Relaxed structures: Al5As3Se3

In Al5As3Se3, a fraction x of the As atoms was replaced by Bi. Every composition used one cell of 11 atoms with 3 of these sites, and the atoms and the lattice relaxed.

Al5As3Se3 (Pmm2), relaxed in PBEsol+D3(BJ) (GPAW):
{"group": "Pmm2", "cell": {"a": 3.903, "b": 11.693, "c": 5.556}, "sites": [["Al", "1a", 0, 0, 0.9989], ["Al", "2g", 0, 0.3455, 0.0119], ["Al", "2h", 0.5, 0.1722, 0.5028], ["As", "1c", 0.5, 0, 0.2572], ["As", "2g", 0, 0.1742, 0.7605], ["Se", "1b", 0, 0.5, 0.7495], ["Se", "2h", 0.5, 0.3493, 0.2805]]}

Al5As3Se3 (Pmm2), relaxed in r2SCAN+D3(BJ) (GPAW):
{"group": "Pmm2", "cell": {"a": 3.935, "b": 11.786, "c": 5.627}, "sites": [["Al", "1a", 0, 0, 0.0011], ["Al", "2g", 0, 0.3428, 0.0109], ["Al", "2h", 0.5, 0.1699, 0.5047], ["As", "1c", 0.5, 0, 0.2566], ["As", "2g", 0, 0.1726, 0.759], ["Se", "1b", 0, 0.5, 0.7635], ["Se", "2h", 0.5, 0.3424, 0.2732]]}

Al5As3Se3 (Pmm2), relaxed in MS1 (VASP):
{"group": "Pmm2", "cell": {"a": 3.972, "b": 11.909, "c": 5.704}, "sites": [["Al", "1a", 0, 0, 0.0006], ["Al", "2g", 0, 0.341, 0.0118], ["Al", "2h", 0.5, 0.1687, 0.5044], ["As", "1c", 0.5, 0, 0.2552], ["As", "2g", 0, 0.1721, 0.7575], ["Se", "1b", 0, 0.5, 0.7741], ["Se", "2h", 0.5, 0.3385, 0.2698]]}

Al5As3Se3 (Pmm2), relaxed in HSE12s+SOC (our DFT code):
{"group": "Pmm2", "cell": {"a": 3.948, "b": 11.831, "c": 5.668}, "sites": [["Al", "1a", 0, 0, 0.0006], ["Al", "2g", 0, 0.3417, 0.0117], ["Al", "2h", 0.5, 0.1691, 0.5045], ["As", "1c", 0.5, 0, 0.2557], ["As", "2g", 0, 0.1723, 0.758], ["Se", "1b", 0, 0.5, 0.7712], ["Se", "2h", 0.5, 0.3396, 0.2705]]}

Al5As3Se3 (Pmm2), relaxed in LDA (CP2K):
{"group": "Pmm2", "cell": {"a": 3.907, "b": 11.703, "c": 5.582}, "sites": [["Al", "1a", 0, 0, 0.9997], ["Al", "2g", 0, 0.3437, 0.0114], ["Al", "2h", 0.5, 0.1709, 0.5034], ["As", "1c", 0.5, 0, 0.256], ["As", "2g", 0, 0.1733, 0.7589], ["Se", "1b", 0, 0.5, 0.7583], ["Se", "2h", 0.5, 0.3461, 0.2777]]}

Al5BiAs2Se3 (Pmm2), relaxed in PBEsol (our DFT code):
{"group": "Pmm2", "cell": {"a": 4.024, "b": 11.98, "c": 5.801}, "sites": [["Al", "1a", 0, 0, 0.9598], ["Al", "2g", 0, 0.345, 0.0191], ["Al", "2h", 0.5, 0.1876, 0.5142], ["As", "2g", 0, 0.1819, 0.7573], ["Bi", "1c", 0.5, 0, 0.2585], ["Se", "1b", 0, 0.5, 0.7746], ["Se", "2h", 0.5, 0.3516, 0.2714]]}

Al5BiAs2Se3 (Pmm2), relaxed in r2SCAN (our DFT code):
{"group": "Pmm2", "cell": {"a": 4.04, "b": 12.017, "c": 5.833}, "sites": [["Al", "1a", 0, 0, 0.9622], ["Al", "2g", 0, 0.3437, 0.0182], ["Al", "2h", 0.5, 0.1862, 0.5155], ["As", "2g", 0, 0.181, 0.7566], ["Bi", "1c", 0.5, 0, 0.2581], ["Se", "1b", 0, 0.5, 0.7817], ["Se", "2h", 0.5, 0.3471, 0.2672]]}

Al5BiAs2Se3 (Pmm2), relaxed in PBEsol+D3(BJ) (GPAW):
{"group": "Pmm2", "cell": {"a": 3.984, "b": 11.883, "c": 5.694}, "sites": [["Al", "1a", 0, 0, 0.959], ["Al", "2g", 0, 0.3475, 0.0189], ["Al", "2h", 0.5, 0.189, 0.5135], ["As", "2g", 0, 0.1828, 0.7595], ["Bi", "1c", 0.5, 0, 0.2608], ["Se", "1b", 0, 0.5, 0.7612], ["Se", "2h", 0.5, 0.3562, 0.2761]]}

Al5BiAs2Se3 (Pmm2), relaxed in r2SCAN+D3(BJ) (GPAW):
{"group": "Pmm2", "cell": {"a": 4.02, "b": 11.965, "c": 5.789}, "sites": [["Al", "1a", 0, 0, 0.9622], ["Al", "2g", 0, 0.3447, 0.018], ["Al", "2h", 0.5, 0.1868, 0.5154], ["As", "2g", 0, 0.1813, 0.7575], ["Bi", "1c", 0.5, 0, 0.2592], ["Se", "1b", 0, 0.5, 0.7759], ["Se", "2h", 0.5, 0.349, 0.269]]}

Al5BiAs2Se3 (Pmm2), relaxed in MS1 (VASP):
{"group": "Pmm2", "cell": {"a": 4.054, "b": 12.067, "c": 5.878}, "sites": [["Al", "1a", 0, 0, 0.9618], ["Al", "2g", 0, 0.3427, 0.0192], ["Al", "2h", 0.5, 0.1855, 0.5148], ["As", "2g", 0, 0.1808, 0.7558], ["Bi", "1c", 0.5, 0, 0.2569], ["Se", "1b", 0, 0.5, 0.7867], ["Se", "2h", 0.5, 0.3454, 0.266]]}

Al5BiAs2Se3 (Pmm2), relaxed in HSE12s+SOC (our DFT code):
{"group": "Pmm2", "cell": {"a": 4.031, "b": 11.993, "c": 5.839}, "sites": [["Al", "1a", 0, 0, 0.9626], ["Al", "2g", 0, 0.3434, 0.0189], ["Al", "2h", 0.5, 0.1857, 0.5148], ["As", "2g", 0, 0.1809, 0.7564], ["Bi", "1c", 0.5, 0, 0.2575], ["Se", "1b", 0, 0.5, 0.7841], ["Se", "2h", 0.5, 0.3463, 0.2664]]}

Al5BiAs2Se3 (Pmm2), relaxed in LDA (CP2K):
{"group": "Pmm2", "cell": {"a": 3.993, "b": 11.877, "c": 5.733}, "sites": [["Al", "1a", 0, 0, 0.9626], ["Al", "2g", 0, 0.3453, 0.0183], ["Al", "2h", 0.5, 0.1872, 0.5137], ["As", "2g", 0, 0.1814, 0.7574], ["Bi", "1c", 0.5, 0, 0.2581], ["Se", "1b", 0, 0.5, 0.771], ["Se", "2h", 0.5, 0.3526, 0.2733]]}

Al5Bi2AsSe3 (Pmm2), relaxed in PBEsol (our DFT code):
{"group": "Pmm2", "cell": {"a": 4.123, "b": 12.463, "c": 5.97}, "sites": [["Al", "1a", 0, 0, 0.0126], ["Al", "2g", 0, 0.3499, 0.0325], ["Al", "2h", 0.5, 0.1666, 0.4707], ["As", "1c", 0.5, 0, 0.2452], ["Bi", "2g", 0, 0.1777, 0.754], ["Se", "1b", 0, 0.5, 0.8022], ["Se", "2h", 0.5, 0.338, 0.2712]]}

Al5Bi2AsSe3 (Pmm2), relaxed in r2SCAN (our DFT code):
{"group": "Pmm2", "cell": {"a": 4.139, "b": 12.5, "c": 5.994}, "sites": [["Al", "1a", 0, 0, 0.0146], ["Al", "2g", 0, 0.3488, 0.0314], ["Al", "2h", 0.5, 0.1659, 0.4723], ["As", "1c", 0.5, 0, 0.2463], ["Bi", "2g", 0, 0.1767, 0.7537], ["Se", "1b", 0, 0.5, 0.8079], ["Se", "2h", 0.5, 0.3348, 0.2668]]}

Al5Bi2AsSe3 (Pmm2), relaxed in PBEsol+D3(BJ) (GPAW):
{"group": "Pmm2", "cell": {"a": 4.076, "b": 12.304, "c": 5.825}, "sites": [["Al", "1a", 0, 0, 0.0126], ["Al", "2g", 0, 0.3542, 0.0319], ["Al", "2h", 0.5, 0.1701, 0.4698], ["As", "1c", 0.5, 0, 0.2481], ["Bi", "2g", 0, 0.1794, 0.7574], ["Se", "1b", 0, 0.5, 0.7805], ["Se", "2h", 0.5, 0.3463, 0.2788]]}

Al5Bi2AsSe3 (Pmm2), relaxed in MS1 (VASP):
{"group": "Pmm2", "cell": {"a": 4.149, "b": 12.558, "c": 6.036}, "sites": [["Al", "1a", 0, 0, 0.0137], ["Al", "2g", 0, 0.3479, 0.0318], ["Al", "2h", 0.5, 0.1653, 0.4722], ["As", "1c", 0.5, 0, 0.2454], ["Bi", "2g", 0, 0.1766, 0.7531], ["Se", "1b", 0, 0.5, 0.8125], ["Se", "2h", 0.5, 0.333, 0.2656]]}

Al5Bi2AsSe3 (Pmm2), relaxed in HSE12s+SOC (our DFT code):
{"group": "Pmm2", "cell": {"a": 4.127, "b": 12.478, "c": 6.002}, "sites": [["Al", "1a", 0, 0, 0.0135], ["Al", "2g", 0, 0.3481, 0.0316], ["Al", "2h", 0.5, 0.1655, 0.473], ["As", "1c", 0.5, 0, 0.246], ["Bi", "2g", 0, 0.1766, 0.7534], ["Se", "1b", 0, 0.5, 0.8111], ["Se", "2h", 0.5, 0.3332, 0.2652]]}

Al5Bi2AsSe3 (Pmm2), relaxed in LDA (CP2K):
{"group": "Pmm2", "cell": {"a": 4.086, "b": 12.325, "c": 5.875}, "sites": [["Al", "1a", 0, 0, 0.0134], ["Al", "2g", 0, 0.3509, 0.03], ["Al", "2h", 0.5, 0.1681, 0.4729], ["As", "1c", 0.5, 0, 0.2476], ["Bi", "2g", 0, 0.1775, 0.7549], ["Se", "1b", 0, 0.5, 0.7933], ["Se", "2h", 0.5, 0.3408, 0.2734]]}

Al5Bi3Se3 (Pmm2), relaxed in HSE06 (our DFT code):
{"group": "Pmm2", "cell": {"a": 4.234, "b": 12.685, "c": 6.164}, "sites": [["Al", "1a", 0, 0, 0.9784], ["Al", "2g", 0, 0.3501, 0.0371], ["Al", "2h", 0.5, 0.1834, 0.4829], ["Bi", "1c", 0.5, 0, 0.2494], ["Bi", "2g", 0, 0.1846, 0.7523], ["Se", "1b", 0, 0.5, 0.8209], ["Se", "2h", 0.5, 0.342, 0.2619]]}

Al5Bi3Se3 (Pmm2), relaxed in PBEsol+D3(BJ) (GPAW):
{"group": "Pmm2", "cell": {"a": 4.164, "b": 12.514, "c": 5.946}, "sites": [["Al", "1a", 0, 0, 0.9746], ["Al", "2g", 0, 0.3571, 0.0377], ["Al", "2h", 0.5, 0.1889, 0.4795], ["Bi", "1c", 0.5, 0, 0.2552], ["Bi", "2g", 0, 0.1876, 0.7577], ["Se", "1b", 0, 0.5, 0.788], ["Se", "2h", 0.5, 0.356, 0.2747]]}

Al5Bi3Se3 (Pmm2), relaxed in MS1 (VASP):
{"group": "Pmm2", "cell": {"a": 4.249, "b": 12.739, "c": 6.196}, "sites": [["Al", "1a", 0, 0, 0.9783], ["Al", "2g", 0, 0.35, 0.0372], ["Al", "2h", 0.5, 0.1837, 0.4826], ["Bi", "1c", 0.5, 0, 0.2494], ["Bi", "2g", 0, 0.1845, 0.752], ["Se", "1b", 0, 0.5, 0.8219], ["Se", "2h", 0.5, 0.3418, 0.2618]]}

Al5Bi3Se3 (Pmm2), relaxed in HSE12s+SOC (our DFT code):
{"group": "Pmm2", "cell": {"a": 4.223, "b": 12.66, "c": 6.166}, "sites": [["Al", "1a", 0, 0, 0.9782], ["Al", "2g", 0, 0.3504, 0.0372], ["Al", "2h", 0.5, 0.1836, 0.4831], ["Bi", "1c", 0.5, 0, 0.2499], ["Bi", "2g", 0, 0.1848, 0.7527], ["Se", "1b", 0, 0.5, 0.8207], ["Se", "2h", 0.5, 0.3417, 0.2611]]}

Al5Bi3Se3 (Pmm2), relaxed in LDA (CP2K):
{"group": "Pmm2", "cell": {"a": 4.179, "b": 12.499, "c": 6.023}, "sites": [["Al", "1a", 0, 0, 0.9789], ["Al", "2g", 0, 0.3528, 0.0356], ["Al", "2h", 0.5, 0.1858, 0.483], ["Bi", "1c", 0.5, 0, 0.2514], ["Bi", "2g", 0, 0.1852, 0.7539], ["Se", "1b", 0, 0.5, 0.8037], ["Se", "2h", 0.5, 0.3493, 0.2691]]}
